Relaxed point defects in MgHg2S3 (Imm2)

Each is one defect in a periodic cell, named by the atoms that it adds and removes. Nearby atoms may have rearranged, and its site needn't be the most stable one. Unless it was free, the lattice is the bulk crystal's, which may come from another functional.

Sb in place of one S atom (Hg16Mg8S23Sb, atomic moments summing to 0.6 μB), loosely relaxed in r2SCAN+rVV10:
48
Lattice="8.251 0 -5.7812 -8.251 0 -5.7812 0 12.3126 0" pbc="T T T"
Hg -0.012 8.129 -11.482
Sb 0.118 1.817 -10.233
S -0.009 10.288 -10.122
S -0.034 6.11 -9.987
Mg -2.075 6.184 -8.662
Mg 2.023 6.16 -8.69
Hg -1.903 2.226 -8.569
Hg 2.058 10.308 -8.623
Hg -2.076 10.396 -8.546
Hg 2.124 1.977 -8.366
S 2.044 8.133 -7.265
S -2.07 8.176 -7.267
S -6.061 12.265 -7.258
S 2.059 4.221 -7.205
S 6.212 0.007 -7.143
S -2.17 4.288 -7.134
S -2.064 0.068 -7.013
S 2.137 12.212 -6.929
Mg -4.14 0.014 -5.769
Hg 8.094 4.061 -5.833
Hg 4.145 8.122 -5.841
Hg -4.162 8.165 -5.822
Hg -0.015 8.184 -5.768
Mg 4.239 -0.001 -5.702
Hg -4.263 4.103 -5.669
Hg 4.141 4.08 -5.681
Hg -0.043 4.161 -5.748
Mg 0.001 12.307 -5.743
S 0.012 2.004 -4.378
S -4.187 10.321 -4.405
S -0.012 10.318 -4.358
S 4.245 10.263 -4.418
S -4.177 1.968 -4.315
S 4.181 1.98 -4.298
S -4.176 6.206 -4.203
S 0.001 6.184 -4.192
S 4.134 6.173 -4.204
Mg -2.092 6.233 -2.961
Hg 2.154 10.221 -3.026
Hg -2.044 2.09 -2.893
Hg 2.066 2.131 -2.866
Mg 2.072 6.202 -2.917
Hg -2.142 10.281 -2.944
S -2.179 4.259 -1.575
S 2.03 4.248 -1.498
S -2.027 8.174 -1.509
S 2.015 8.172 -1.499
Mg 0.116 11.883 -0.362

Sb in place of one S atom (Hg16Mg8S23Sb, charge +2, atomic moments summing to 0.6 μB), loosely relaxed in r2SCAN+rVV10:
48
Lattice="8.251 0 -5.7812 -8.251 0 -5.7812 0 12.3126 0" pbc="T T T"
Sb 0.019 1.139 -10.591
S 0.026 10.975 -10.187
S -0.031 5.694 -9.913
Mg -2.056 6.147 -8.605
Mg 2.013 6.148 -8.643
Hg -1.551 2.068 -8.509
Hg -1.953 10.389 -8.49
Hg 1.999 10.369 -8.453
Hg 1.643 2.074 -8.416
S 5.919 4.211 -7.281
S -5.966 4.25 -7.282
S -2.145 4.156 -7.162
S -1.967 8.188 -7.204
S 1.88 8.162 -7.218
S -6.315 0.01 -7.136
S 2.103 4.214 -7.132
S -2.082 0.016 -6.88
S 2.084 0.014 -6.86
Hg 4.089 8.047 -6.016
Hg -4.19 8.151 -5.975
Mg -4.258 0.08 -5.774
Mg 4.304 0.059 -5.818
Hg 8.208 7.42 -5.796
Hg -0.04 4.299 -5.748
Mg -0.01 12.296 -5.568
Hg -4.034 4.074 -5.422
Hg 4.015 4.056 -5.394
Hg -0.053 8.331 -5.431
S 4.485 10.241 -4.582
S -4.428 10.31 -4.484
S -0.037 2.099 -4.339
S -4.371 1.934 -4.189
S 4.347 1.897 -4.195
S -4.183 6.294 -4.196
S 4.139 6.28 -4.166
S -0.022 6.195 -4.048
S 0.06 10.415 -3.98
Hg -2.436 10.632 -3.198
Hg 2.786 10.87 -3.074
Hg 2.107 2.106 -3.029
Hg -2.151 1.991 -2.94
Mg -2.151 6.314 -2.847
Mg 2.094 6.369 -2.831
S -1.928 8.365 -1.452
S 1.834 8.425 -1.431
Mg 0.091 10.54 -1.277
S -1.87 12.287 -1.329
Hg -0.024 4.191 -0.929

P in place of one S atom (Hg16Mg8PS23, charge +1), relaxed in r2SCAN+rVV10:
48
Lattice="8.251 0 -5.7812 -8.251 0 -5.7812 0 12.3126 0" pbc="T T T"
P -0.005 1.183 -9.967
S 0.007 6.092 -10.034
S 0.004 11.33 -9.788
Mg -2.064 6.169 -8.72
Mg 2.078 6.173 -8.724
Hg -1.796 2.074 -8.58
Hg 1.779 2.087 -8.584
Hg -2.149 10.489 -8.375
Hg 2.145 10.471 -8.36
S -6.077 4.132 -7.283
S 6.075 4.132 -7.281
S -2.069 4.212 -7.261
S 2.066 4.218 -7.261
S -2.016 8.168 -7.318
S 2.014 8.16 -7.305
S -6.082 12.252 -7.25
S 6.09 12.251 -7.249
S -2.134 0.111 -6.82
S 2.139 0.117 -6.832
Hg -0.005 4.181 -5.772
Hg 4.045 8.138 -5.774
Hg -4.043 8.152 -5.781
Mg -4.24 0.02 -5.667
Mg 4.242 0.015 -5.674
Hg -4.044 4.005 -5.679
Hg 4.034 3.996 -5.679
Hg -0.012 8.087 -5.741
Mg 0.006 12.309 -5.689
S -0.004 2.041 -4.359
S -4.301 10.272 -4.375
S 0 10.261 -4.374
S 4.3 10.267 -4.38
S -4.265 1.982 -4.252
S 4.258 1.974 -4.253
S -4.14 6.139 -4.255
S 4.154 6.128 -4.252
S 0.005 6.136 -4.119
Hg -2.158 10.253 -3.067
Hg 2.157 10.258 -3.07
Hg -2.108 2.001 -2.984
Hg 2.096 2.002 -2.989
Mg -2.129 6.134 -2.922
Mg 2.14 6.133 -2.924
S -2.133 8.153 -1.529
S 2.134 8.154 -1.534
Mg 0.004 12.215 -0.536
Hg -0.002 4.374 -0.425
Hg 0.002 7.775 -0.37

P in place of one S atom (Hg16Mg8PS23, charge +3), loosely relaxed in r2SCAN+rVV10:
48
Lattice="8.251 0 -5.7812 -8.251 0 -5.7812 0 12.3126 0" pbc="T T T"
Hg 0.29 3.701 -11.294
S -0.138 10 -10.084
S 0.03 5.879 -10.001
Hg 2.043 10.138 -8.88
Mg -2.018 6.127 -8.7
Mg 2.062 6.209 -8.719
Hg -2.162 10.23 -8.542
Hg -2.515 2.067 -8.374
Hg 2.156 2.147 -7.612
S -2.083 8.08 -7.253
S 2.049 8.175 -7.271
S -2.047 4.183 -7.215
S -2.14 0.008 -7.063
S -6.224 8.213 -7.108
S 2.023 12.145 -7.107
S -6.396 0.536 -6.982
S 2.08 4.423 -7.042
S 6.154 12.257 -7.046
Hg -4.244 4.285 -5.894
Mg -4.206 0.033 -5.763
Mg -0.043 0.023 -5.799
Hg 8.1 7.826 -5.775
Hg -0.028 8.311 -5.844
Hg 4.091 8.274 -5.79
Mg 4.076 12.265 -5.756
Hg 4.357 4.409 -5.749
Hg -4.064 8.103 -5.707
Hg -0.106 4.358 -5.578
P -6.845 1.522 -5.102
S -0.094 2.047 -4.453
S 4.225 2.062 -4.543
S -4.891 2.051 -4.449
S -4.135 10.347 -4.443
S -0.096 10.412 -4.352
S 4.082 10.37 -4.294
S -4.102 6.103 -4.159
S 4.171 6.317 -4.163
S 0.01 6.376 -4.162
Hg 2.111 2.453 -3.258
Hg 1.958 9.877 -3.117
Mg -2.029 6.137 -2.888
Mg 2.093 6.35 -2.917
Hg -2.161 10.225 -2.876
Hg -1.577 2.051 -2.442
S 2.038 4.335 -1.647
S -2.126 8.13 -1.5
S -1.826 4.235 -1.354
Mg -0.053 11.711 -0.115

P in place of one S atom (Hg16Mg8PS23, charge +2, atomic moments summing to 0.6 μB), relaxed in r2SCAN+rVV10:
48
Lattice="8.251 0 -5.7812 -8.251 0 -5.7812 0 12.3126 0" pbc="T T T"
S -0.01 6.029 -10.052
P 0.06 1.168 -9.91
S -0.022 11.393 -9.767
Mg -2.063 6.156 -8.724
Mg 2.043 6.163 -8.73
Hg -1.729 2.129 -8.535
Hg 2.023 2.084 -8.433
Hg 2.32 10.372 -8.351
Hg -2.273 10.496 -8.352
S 6.042 4.121 -7.316
S 1.991 8.128 -7.282
S -2.031 8.175 -7.345
S -6.079 12.236 -7.29
S -2.082 4.226 -7.224
S 2.02 4.248 -7.209
S 6.106 12.274 -7.231
S 2.104 0.045 -6.866
S -2.154 0.126 -6.842
Hg -4.053 8.088 -5.815
Hg 4.055 8.08 -5.787
Mg -4.264 0 -5.702
Mg 4.237 0.021 -5.679
Hg 4.056 4.008 -5.666
Hg -4.112 4.064 -5.699
Hg -0.052 4.203 -5.689
Hg -0.062 8.111 -5.746
Mg -0.037 12.292 -5.692
S 0.008 2.019 -4.369
S -4.265 10.252 -4.413
S -0.005 10.264 -4.375
S 4.288 10.252 -4.426
S -4.29 1.976 -4.306
S 4.337 1.968 -4.253
S -4.161 6.141 -4.231
S 4.143 6.114 -4.235
S -0.012 6.174 -4.107
Hg 2.159 10.223 -3.092
Hg -2.106 1.991 -3.007
Hg 2.14 1.988 -3.018
Hg -2.144 10.26 -3.042
Mg 2.122 6.145 -2.921
Mg -2.141 6.151 -2.916
S 2.152 4.116 -1.536
S -2.133 8.165 -1.519
S 2.118 8.159 -1.525
Hg -0.028 4.345 -0.474
Mg 0.036 12.163 -0.544
Hg -0.005 7.734 -0.352

P in place of one S atom (Hg32Mg16PS47, charge -1), relaxed in r2SCAN+rVV10:
96
Lattice="8.251 0 -11.5624 8.251 0 11.5624 8.251 -12.3126 0" pbc="T T T"
S 12.379 -6.192 -9.978
Hg 14.625 -10.26 -8.74
Hg 10.299 -1.926 -8.616
S 14.394 -8.148 -7.252
S 10.308 -4.167 -7.308
S 14.415 -12.277 -7.037
S 18.588 -12.274 -7.037
Hg 16.495 -8.194 -5.829
Hg 12.361 -4.164 -5.816
Hg 8.253 -4.131 -5.801
Mg 8.25 -0.016 -5.779
Hg 12.359 -8.22 -5.735
S 16.503 -10.329 -4.384
S 8.247 -2.003 -4.373
S 12.358 -2.024 -4.395
S 12.348 -10.35 -4.341
S 12.381 -6.152 -4.204
S 16.503 -6.182 -4.2
S 8.252 -6.14 -4.206
Hg 14.444 -10.268 -2.889
Hg 18.56 -10.267 -2.888
Mg 14.441 -6.167 -2.9
Mg 6.186 -6.105 -2.911
Mg 10.319 -6.108 -2.912
Hg 14.406 -2.072 -2.897
Hg 6.182 -2.011 -2.867
Hg 10.311 -2.012 -2.869
Hg 10.296 -10.22 -2.799
S 10.289 -8.066 -1.482
S 14.419 -8.141 -1.479
S 18.581 -8.141 -1.477
S 10.319 -4.151 -1.468
S 14.441 -4.195 -1.473
S 6.184 -4.149 -1.466
S 2.1 -0.038 -1.353
S 14.44 -12.301 -1.308
S 18.566 -12.302 -1.308
S 14.408 -0.037 -1.348
Mg 16.506 -0.198 -0.118
Mg 12.379 -12.309 0.007
Mg 20.626 -12.309 0.006
Hg 12.327 -8.264 0.022
Hg 20.672 -8.263 0.023
Hg 16.497 -8.248 -0.013
Hg 4.121 -4.155 0.048
Hg 8.253 -4.17 0.043
Hg 12.381 -4.156 0.048
Hg 16.502 -4.223 0.038
Mg 8.253 -0.009 -0.012
Hg 8.245 -8.383 0.138
P 8.257 -10.497 1.318
S 16.502 -10.357 1.419
S 16.498 -2.077 1.421
S 4.108 -1.989 1.411
S 8.247 -1.987 1.401
S 12.387 -1.989 1.41
S 12.375 -10.353 1.454
S 20.624 -10.353 1.453
S 8.253 -6.182 1.576
S 12.376 -6.193 1.585
S 16.503 -6.236 1.596
Hg 10.126 -10.24 2.837
Hg 14.433 -10.287 2.914
Hg 18.567 -10.282 2.917
Mg 6.196 -6.175 2.882
Mg 10.309 -6.175 2.883
Mg 14.435 -6.177 2.883
Mg 18.571 -6.175 2.883
Hg 6.179 -2.019 2.896
Hg 10.313 -2.016 2.896
Hg 14.442 -1.933 2.948
S 10.357 -8.14 4.323
S 14.447 -8.146 4.316
S 18.554 -8.142 4.318
S 6.194 -4.177 4.279
S 10.308 -4.175 4.278
S 14.446 -4.169 4.257
S 6.203 -0.009 4.489
S 10.3 -0.007 4.489
Hg 12.39 -4.162 5.746
Hg 12.397 -8.222 5.835
Hg 16.498 -8.21 5.83
Hg 8.251 -4.164 5.789
Mg 4.149 -0.013 5.799
Mg 8.251 -0.021 5.805
Mg 12.353 -0.012 5.799
S 12.406 -10.353 7.224
S 16.504 -10.349 7.217
S 8.247 -2.02 7.194
S 12.388 -2.024 7.168
S 12.375 -6.151 7.36
Mg 10.314 -6.169 8.662
Hg 10.336 -2.076 8.663
Hg 14.462 -10.222 8.762
S 14.46 -8.067 10.079
S 10.312 -4.197 10.09

P in place of one S atom (Hg32Mg16PS47, atomic moments summing to 0.6 μB), relaxed in r2SCAN+rVV10:
96
Lattice="8.251 0 -11.5624 8.251 0 11.5624 8.251 -12.3126 0" pbc="T T T"
S 12.372 -6.198 -9.97
Hg 14.67 -10.205 -8.715
Mg 10.321 -6.173 -8.662
Mg 14.428 -6.203 -8.665
Hg 10.328 -1.995 -8.632
S 10.32 -4.172 -7.272
S 14.382 -8.157 -7.21
S 14.443 -12.233 -7.041
S 10.363 -0.016 -7.02
Hg 16.501 -8.17 -5.794
Hg 12.39 -4.152 -5.789
Hg 8.245 -4.13 -5.779
Mg 4.126 -0.013 -5.769
Mg 8.265 -0.012 -5.765
Hg 12.306 -8.225 -5.701
S 16.513 -10.325 -4.376
S 8.259 -1.999 -4.363
S 12.387 -2.014 -4.356
S 12.364 -10.365 -4.331
S 8.243 -6.151 -4.202
S 12.385 -6.153 -4.19
S 16.496 -6.173 -4.189
Hg 14.461 -10.268 -2.878
Hg 18.555 -10.283 -2.864
Mg 14.44 -6.165 -2.872
Mg 18.562 -6.157 -2.885
Mg 10.311 -6.106 -2.912
Hg 14.432 -2.058 -2.851
Hg 10.312 -2.006 -2.855
Hg 10.311 -10.223 -2.808
Hg 6.191 -2.015 -2.849
S 10.308 -8.072 -1.484
S 14.415 -8.145 -1.458
S 18.57 -8.139 -1.47
S 6.187 -4.174 -1.469
S 10.315 -4.16 -1.453
S 14.456 -4.184 -1.438
S 14.473 -12.305 -1.303
S 18.591 -12.306 -1.283
S 22.697 -12.306 -1.305
S 2.13 -0.018 -1.339
Hg 8.18 -8.31 -0.035
Hg 16.49 -8.224 0.01
Mg 4.168 -0.004 0.007
Mg 8.276 -0.025 0.009
Mg 12.397 -0.004 0.03
Hg 12.327 -8.265 0.055
Hg 20.607 -8.284 0.071
Hg 4.133 -4.165 0.051
Hg 8.247 -4.198 0.05
Hg 12.377 -4.168 0.056
Hg 16.517 -4.155 0.083
P 8.289 -10.339 1.34
S 16.526 -10.354 1.425
S 4.135 -1.994 1.413
S 8.255 -2.02 1.411
S 12.399 -1.998 1.424
S 16.505 -1.976 1.448
S 12.388 -10.37 1.457
S 20.674 -10.371 1.485
S 8.23 -6.243 1.572
S 12.37 -6.199 1.598
S 16.509 -6.196 1.601
Hg 10.179 -10.417 2.858
Hg 14.458 -10.291 2.913
Hg 18.597 -10.314 2.92
Mg 10.296 -6.227 2.872
Mg 14.437 -6.167 2.884
Hg 6.191 -2.019 2.914
Hg 10.325 -2.044 2.903
Hg 14.434 -1.9 2.974
S 14.46 -4.153 4.249
S 10.309 -8.219 4.279
S 18.541 -8.158 4.315
S 14.427 -8.145 4.311
S 6.202 -4.194 4.282
S 10.289 -4.219 4.268
S 6.225 -0.009 4.495
S 10.321 -0.033 4.491
Hg 12.388 -4.169 5.709
Hg 12.351 -8.221 5.8
Hg 16.477 -8.208 5.819
Hg 8.25 -4.145 5.8
Mg 4.185 -0.016 5.818
Mg 8.274 -0.022 5.806
S 12.39 -10.342 7.219
S 16.516 -10.346 7.218
S 8.258 -2.009 7.218
S 12.411 -2.032 7.158
S 12.348 -6.158 7.334
Mg 14.412 -6.114 8.625
Hg 14.455 -10.248 8.72
Hg 10.37 -2.069 8.654
S 14.38 -8.085 10.054
S 10.31 -4.175 10.108
Mg 8.303 -0.14 11.433

Cu in place of one Hg atom (CuHg15Mg8S24, charge +1), relaxed in r2SCAN+rVV10:
48
Lattice="8.251 0 -5.7812 -8.251 0 -5.7812 0 12.3126 0" pbc="T T T"
Mg 0.011 0.047 -11.515
Hg -0.012 8.089 -11.378
Cu 0.013 4.152 -11.131
S 0.011 2.118 -10.225
S 0.001 10.346 -10.162
S -0.008 6.026 -9.949
Hg -1.921 1.936 -8.651
Mg -2.077 6.145 -8.691
Mg 2.066 6.146 -8.699
Hg -2.094 10.272 -8.738
Hg 2.095 10.273 -8.741
Hg 1.929 1.936 -8.633
S -2.152 4.14 -7.306
S 2.156 4.146 -7.304
S -2.076 8.148 -7.324
S 2.063 8.146 -7.327
S -6.224 8.124 -7.174
S 6.207 8.117 -7.175
S -2.062 12.26 -7.113
S 2.085 12.254 -7.108
S -6.173 0.006 -7.03
S 6.2 0.009 -7.035
Hg 0 4.243 -5.894
Hg -0.009 8.421 -5.878
Mg -4.077 0.034 -5.772
Mg 4.105 0.034 -5.774
Hg -4.081 8.214 -5.79
Hg 4.059 8.209 -5.789
Mg 0.01 12.242 -5.848
Hg -3.68 4.079 -5.35
Hg 3.681 4.088 -5.349
S 0.007 2.004 -4.598
S -0.009 6.309 -4.419
S -4.062 10.339 -4.383
S 4.069 10.339 -4.385
S 0.001 10.381 -4.296
S -4.086 1.933 -4.22
S 4.094 1.939 -4.228
S -4.036 6.197 -4.116
S 4.021 6.2 -4.104
Hg -1.861 1.906 -2.884
Hg 1.868 1.891 -2.884
Mg -1.885 6.23 -2.9
Mg 1.865 6.238 -2.897
Hg -2.074 10.243 -2.786
Hg 2.076 10.244 -2.792
S 1.069 4.169 -1.652
S -1.077 4.163 -1.646

Cu in place of one Hg atom (CuHg15Mg8S24, charge +3), relaxed in r2SCAN+rVV10:
48
Lattice="8.251 0 -5.7812 -8.251 0 -5.7812 0 12.3126 0" pbc="T T T"
S 0.653 4.33 -10.389
S 0.022 10.235 -10.125
S 0.007 6.199 -9.909
Mg -2.178 6.069 -8.651
Hg 2.132 10.117 -8.681
Hg -2.08 10.172 -8.675
Mg 2.155 6.175 -8.62
Hg -2.54 2.014 -8.272
Hg 2.471 1.957 -8.247
S -6.087 8.067 -7.268
S -1.968 8.059 -7.297
S -2.124 4.161 -7.18
S 2.031 4.164 -7.239
S 6.113 8.047 -7.193
S 2.013 8.103 -7.187
S 6.152 0.007 -7.074
S -2.067 12.209 -7.113
S 2.055 12.163 -7.079
S -6.156 12.277 -7.093
Hg -3.993 8.208 -5.811
Mg -4.114 12.218 -5.764
Mg -0.018 12.246 -5.795
Hg 4.109 4.11 -5.711
Hg -0.025 4.159 -5.7
Hg 4.034 8.128 -5.693
Hg -0.022 8.232 -5.652
Mg 4.113 12.2 -5.745
Hg -4.182 4.182 -5.58
S -4.209 1.938 -4.4
S 4.104 1.937 -4.39
S -0.047 1.951 -4.445
S -4.094 10.27 -4.357
S -0.051 10.34 -4.281
S 4.134 10.255 -4.342
S 4.066 6.072 -4.177
S -4.115 6.229 -4.193
S -0.026 6.152 -4.18
Hg -2.083 1.935 -2.967
Hg 1.965 1.866 -2.98
Mg -2.075 6.122 -2.897
Mg 2.007 6.095 -2.889
Hg 2.071 10.216 -2.909
Hg -2.123 10.2 -2.779
S 2 4.047 -1.474
S -2.097 4.092 -1.528
Cu -0.056 4.102 -0.856
Hg 0.04 8.366 -0.286
Mg -0.001 11.895 -0.266

Cu in place of one Hg atom (CuHg15Mg8S24, charge +2, atomic moments summing to 0.7 μB), relaxed in r2SCAN+rVV10:
48
Lattice="8.251 0 -5.7812 -8.251 0 -5.7812 0 12.3126 0" pbc="T T T"
Mg 0.021 0.044 -11.501
Hg -0.024 8.151 -11.358
Cu -0.006 4.162 -11.207
S 0.029 2.136 -10.232
S 0.002 10.364 -10.124
S -0.01 6.023 -9.977
Mg -2.078 6.163 -8.681
Mg 2.064 6.157 -8.692
Hg -2.11 10.277 -8.723
Hg 2.115 10.272 -8.739
Hg 1.934 1.936 -8.59
Hg -1.916 1.972 -8.627
S -2.136 4.159 -7.294
S 2.148 4.155 -7.302
S -2.058 8.156 -7.314
S 2.051 8.152 -7.324
S -6.217 8.118 -7.112
S 6.191 8.121 -7.123
S -2.041 12.286 -7.123
S 2.086 12.258 -7.099
S -6.167 12.259 -7.008
S 6.21 12.275 -7.008
Hg 0.008 4.342 -5.921
Hg -0.001 8.466 -5.866
Mg -4.058 0.037 -5.788
Mg 4.108 0.029 -5.773
Hg -4.045 8.241 -5.776
Hg 4.021 8.221 -5.767
Mg 0.015 12.271 -5.846
Hg -3.646 4.104 -5.323
Hg 3.647 4.103 -5.331
S 0.003 2.056 -4.582
S -0.001 6.342 -4.379
S 4.062 10.347 -4.37
S -4.049 10.361 -4.373
S 0.001 10.414 -4.281
S -4.12 1.947 -4.25
S 4.127 1.951 -4.247
S -4.042 6.216 -4.113
S 4.022 6.205 -4.094
Hg 1.889 1.613 -3.013
Hg -1.901 1.661 -2.997
Mg -1.907 6.305 -2.901
Mg 1.886 6.296 -2.881
Hg -2.07 10.189 -2.787
Hg 2.071 10.167 -2.798
S -1.068 4.139 -1.72
S 0.99 4.129 -1.71

Cu in place of one Hg atom (CuHg31Mg16S48, charge -1), relaxed in r2SCAN+rVV10:
96
Lattice="8.251 0 -11.5624 8.251 0 11.5624 8.251 -12.3126 0" pbc="T T T"
S 12.386 -6.172 -9.989
Hg 14.545 -10.259 -8.755
Hg 10.308 -1.995 -8.649
S 14.433 -8.146 -7.269
S 10.314 -4.166 -7.284
S 14.438 -12.263 -7.106
S 18.564 -12.261 -7.11
Mg 12.38 -12.288 -5.791
Mg 16.502 -12.294 -5.808
Hg 12.382 -8.192 -5.764
Hg 16.499 -8.183 -5.775
Hg 8.25 -4.134 -5.766
Hg 12.377 -4.146 -5.765
S 16.499 -10.326 -4.367
S 8.249 -1.967 -4.395
S 12.368 -1.978 -4.396
S 12.337 -10.325 -4.346
S 8.252 -6.155 -4.201
S 12.352 -6.167 -4.174
S 16.504 -6.158 -4.19
Hg 14.422 -10.273 -2.872
Hg 18.571 -10.271 -2.871
Mg 14.434 -6.154 -2.893
Hg 6.191 -2.051 -2.869
Hg 10.306 -2.05 -2.871
Hg 14.43 -1.992 -2.872
Hg 10.283 -10.141 -2.792
Mg 6.217 -6.192 -2.841
Mg 10.289 -6.192 -2.843
S 14.412 -8.131 -1.469
S 18.593 -8.131 -1.466
S 6.211 -4.174 -1.47
S 10.291 -4.173 -1.471
S 14.434 -4.158 -1.492
S 10.312 -12.283 -1.318
S 22.688 -12.282 -1.319
S 6.408 -8.099 -1.345
S 10.091 -8.097 -1.345
S 6.189 -0.002 -1.314
S 10.313 -0.002 -1.314
Hg 12.252 -8.189 -0.067
Hg 20.752 -8.195 -0.06
Mg 12.371 -12.302 -0.011
Mg 20.632 -12.304 -0.01
Mg 8.249 -12.224 -0.004
Cu 8.249 -8.162 0.025
Hg 16.501 -8.187 0.003
Hg 4.138 -4.142 0.024
Hg 12.362 -4.14 0.022
Hg 16.5 -4.088 0.016
Mg 8.251 -0.017 -0.006
Hg 8.251 -4.265 0.125
S 8.246 -10.13 1.233
S 12.361 -10.317 1.393
S 16.5 -10.336 1.402
S 20.638 -10.32 1.397
S 4.124 -1.978 1.402
S 8.249 -2.011 1.395
S 12.372 -1.978 1.404
S 16.498 -1.927 1.396
S 8.252 -6.36 1.491
S 12.37 -6.171 1.572
S 16.503 -6.139 1.566
Hg 10.201 -10.257 2.801
Mg 6.233 -6.19 2.831
Mg 10.273 -6.189 2.83
Hg 14.411 -10.273 2.888
Hg 18.583 -10.274 2.891
Mg 14.432 -6.153 2.862
Mg 18.575 -6.153 2.863
Hg 6.19 -2.035 2.914
Hg 10.305 -2.036 2.916
Hg 14.437 -1.997 2.915
S 10.314 -8.146 4.291
S 14.439 -8.126 4.29
S 18.56 -8.126 4.292
S 6.19 -4.206 4.277
S 10.312 -4.207 4.278
S 14.438 -4.167 4.281
S 14.438 -12.307 4.468
S 18.564 -12.308 4.47
Mg 12.371 -12.288 5.768
Mg 16.5 -12.299 5.777
Hg 12.365 -8.189 5.795
Hg 16.498 -8.202 5.808
Hg 8.25 -4.131 5.789
Hg 12.373 -4.147 5.8
S 12.406 -10.324 7.213
S 16.497 -10.337 7.199
S 8.248 -1.983 7.176
S 12.38 -1.978 7.17
S 12.404 -6.169 7.389
Mg 10.324 -6.156 8.671
Hg 10.315 -1.994 8.692
Hg 14.45 -10.138 8.767
S 10.319 -4.159 10.071

Cu in place of one Hg atom (CuHg31Mg16S48, atomic moments summing to 0.8 μB), relaxed in r2SCAN+rVV10:
96
Lattice="8.251 0 -11.5624 8.251 0 11.5624 8.251 -12.3126 0" pbc="T T T"
S 12.359 -6.156 -9.975
Hg 14.535 -10.22 -8.724
Mg 14.432 -6.187 -8.69
Hg 10.308 -2.019 -8.636
S 10.306 -4.172 -7.264
S 14.427 -8.139 -7.233
S 14.464 -12.257 -7.127
S 18.572 -12.285 -7.082
Mg 12.394 -12.293 -5.809
Mg 16.504 -12.299 -5.784
Hg 8.233 -4.131 -5.768
Hg 12.358 -8.19 -5.744
Hg 16.496 -8.189 -5.732
Hg 12.361 -4.152 -5.736
S 12.357 -10.333 -4.352
S 8.247 -1.986 -4.383
S 12.368 -1.99 -4.366
S 16.508 -10.332 -4.345
S 8.236 -6.159 -4.209
S 12.33 -6.181 -4.151
S 16.484 -6.159 -4.17
Hg 14.429 -10.281 -2.855
Hg 18.581 -10.282 -2.853
Mg 6.194 -6.182 -2.873
Mg 14.413 -6.16 -2.872
Mg 18.56 -6.162 -2.882
Hg 10.301 -2.056 -2.855
Hg 6.182 -2.042 -2.877
Hg 14.44 -2.006 -2.858
Hg 10.293 -10.251 -2.844
Mg 10.256 -6.221 -2.839
S 14.391 -8.145 -1.456
S 18.594 -8.14 -1.459
S 6.178 -4.179 -1.484
S 10.281 -4.203 -1.468
S 14.426 -4.156 -1.476
S 10.086 -8.183 -1.364
S 22.71 -12.285 -1.3
S 2.077 -0.004 -1.312
S 6.196 -0.015 -1.306
S 10.321 -0.015 -1.299
Mg 20.641 -12.304 -0.002
Mg 8.273 -12.205 0.005
Cu 8.245 -8.187 0.024
Hg 12.248 -8.22 -0.028
Hg 16.492 -8.194 0.009
Hg 20.73 -8.166 -0.028
Hg 4.112 -4.127 0.026
Hg 12.356 -4.137 0.032
Hg 16.489 -4.087 0.034
Mg 4.135 -0.011 -0.003
Mg 8.257 -0.045 0.005
Hg 8.22 -4.276 0.07
S 8.315 -10.096 1.296
S 16.516 -10.351 1.399
S 12.386 -10.342 1.409
S 20.659 -10.313 1.396
S 8.241 -2.064 1.398
S 4.121 -1.987 1.419
S 12.373 -1.983 1.407
S 16.504 -1.908 1.406
S 8.198 -6.395 1.503
S 12.341 -6.181 1.569
S 16.482 -6.143 1.571
Mg 10.253 -6.214 2.839
Hg 10.301 -10.265 2.9
Hg 14.449 -10.289 2.905
Hg 18.595 -10.281 2.889
Mg 14.409 -6.16 2.865
Mg 18.546 -6.155 2.878
Hg 6.189 -2.05 2.923
Hg 10.303 -2.053 2.91
Hg 14.436 -2.011 2.916
S 10.309 -8.145 4.329
S 14.431 -8.14 4.287
S 18.563 -8.14 4.288
S 6.178 -4.203 4.302
S 10.283 -4.22 4.268
S 14.425 -4.17 4.28
S 6.19 -0.01 4.471
S 10.323 -0.008 4.454
Mg 12.387 -12.297 5.798
Hg 12.38 -8.192 5.815
Hg 16.497 -8.187 5.783
Hg 8.242 -4.139 5.808
Hg 12.352 -4.147 5.786
Mg 8.26 -0.004 5.763
S 12.42 -10.315 7.234
S 16.501 -10.33 7.172
S 8.247 -1.987 7.18
S 12.378 -1.984 7.158
S 12.378 -6.163 7.383
Hg 10.315 -2.026 8.681
Hg 14.488 -10.187 8.758
S 10.301 -4.163 10.081
S 14.645 -8.094 10.199
